Relaxed structures: Sr2BiI

In Sr2BiI, every Sr atom was replaced by Ca or Pb. Each began in the structure of Sr2BiI, and the atoms and the lattice relaxed within its symmetry.

Sr2BiI (R-3m), relaxed in LDA (GPAW):
{"group": "R-3m", "cell": {"a": 4.795, "c": 22.694}, "sites": [["Bi", "3a", 0, 0, 0], ["I", "3b", 0, 0, 0.5], ["Sr", "6c", 0, 0, 0.26]]}

Sr2BiI (R-3m), relaxed in CAM-B3LYP (VASP):
{"group": "R-3m", "cell": {"a": 4.886, "c": 24.195}, "sites": [["Bi", "3a", 0, 0, 0], ["I", "3b", 0, 0, 0.5], ["Sr", "6c", 0, 0, 0.2636]]}

Ca2BiI (R-3m), relaxed in LDA (GPAW):
{"group": "R-3m", "cell": {"a": 4.564, "c": 21.828}, "sites": [["Bi", "3a", 0, 0, 0], ["Ca", "6c", 0, 0, 0.2615], ["I", "3b", 0, 0, 0.5]]}

Ca2BiI (R-3m), relaxed in CAM-B3LYP (VASP):
{"group": "R-3m", "cell": {"a": 4.66, "c": 23.174}, "sites": [["Bi", "3a", 0, 0, 0], ["Ca", "6c", 0, 0, 0.2652], ["I", "3b", 0, 0, 0.5]]}

Pb2BiI (R-3m), relaxed in PBEsol (VASP):
{"group": "R-3m", "cell": {"a": 4.667, "c": 22.785}, "sites": [["Bi", "3a", 0, 0, 0], ["I", "3b", 0, 0, 0.5], ["Pb", "6c", 0, 0, 0.2599]]}

Pb2BiI (R-3m), relaxed in LDA (GPAW):
{"group": "R-3m", "cell": {"a": 4.612, "c": 22.455}, "sites": [["Bi", "3a", 0, 0, 0], ["I", "3b", 0, 0, 0.5], ["Pb", "6c", 0, 0, 0.2596]]}

Pb2BiI (R-3m), relaxed in HSE06 (VASP):
{"group": "R-3m", "cell": {"a": 4.704, "c": 23.404}, "sites": [["Bi", "3a", 0, 0, 0], ["I", "3b", 0, 0, 0.5], ["Pb", "6c", 0, 0, 0.2614]]}

Pb2BiI (R-3m), relaxed in CAM-B3LYP (VASP) (doubtful: it relaxed to a cell whose proportions differ from the given one's by over 8%):
{"group": "R-3m", "cell": {"a": 4.564, "c": 24.551}, "sites": [["Bi", "3a", 0, 0, 0], ["I", "3b", 0, 0, 0.5], ["Pb", "6c", 0, 0, 0.2631]]}

Ca2BiI (R-3m), held on the lattice of Sr2BiI, relaxed in r2SCAN (VASP):
{"group": "R-3m", "cell": {"a": 4.919, "c": 23.691}, "sites": [["Bi", "3a", 0, 0, 0], ["Ca", "6c", 0, 0, 0.2672], ["I", "3b", 0, 0, 0.5]]}

Ca2BiI (R-3m), held on the lattice of Sr2BiI, relaxed in PBEsol (VASP):
{"group": "R-3m", "cell": {"a": 4.857, "c": 23.176}, "sites": [["Bi", "3a", 0, 0, 0], ["Ca", "6c", 0, 0, 0.266], ["I", "3b", 0, 0, 0.5]]}

Ca2BiI (R-3m), held on the lattice of Sr2BiI, relaxed in LDA (GPAW):
{"group": "R-3m", "cell": {"a": 4.795, "c": 22.694}, "sites": [["Bi", "3a", 0, 0, 0], ["Ca", "6c", 0, 0, 0.2653], ["I", "3b", 0, 0, 0.5]]}

Ca2BiI (R-3m), held on the lattice of Sr2BiI, relaxed in HSE06 (VASP):
{"group": "R-3m", "cell": {"a": 4.925, "c": 23.72}, "sites": [["Bi", "3a", 0, 0, 0], ["Ca", "6c", 0, 0, 0.2677], ["I", "3b", 0, 0, 0.5]]}

Ca2BiI (R-3m), held on the lattice of Sr2BiI, relaxed in CAM-B3LYP (VASP):
{"group": "R-3m", "cell": {"a": 4.886, "c": 24.188}, "sites": [["Bi", "3a", 0, 0, 0], ["Ca", "6c", 0, 0, 0.2689], ["I", "3b", 0, 0, 0.5]]}
